Relaxed crystal structures

PbGa2S4 (I-4), relaxed in r2SCAN:
{"group": "I-4", "cell": {"a": 6.452, "c": 8.185}, "sites": [["Pb", "2a", 0, 0, 0], ["Ga", "2c", 0, 0.5, 0.25], ["Ga", "2b", 0, 0, 0.5], ["S", "8g", 0.2255, 0.1885, 0.6536]]}

LiGaGeSe4 (I-4), relaxed in r2SCAN+rVV10:
{"group": "I-4", "cell": {"a": 5.723, "c": 10.367}, "sites": [["Li", "2a", 0, 0, 0], ["Ga", "2c", 0, 0.5, 0.25], ["Ge", "2b", 0, 0, 0.5], ["Se", "8g", 0.2269, 0.2453, 0.6346]]}

LiGaGeSe4 (I-4), relaxed in r2SCAN+rVV10:
{"group": "I-4", "cell": {"a": 5.343, "c": 11.799}, "sites": [["Ga", "2a", 0, 0, 0], ["Li", "2c", 0, 0.5, 0.25], ["Ge", "2b", 0, 0, 0.5], ["Se", "8g", 0.2283, 0.2623, 0.6253]]}
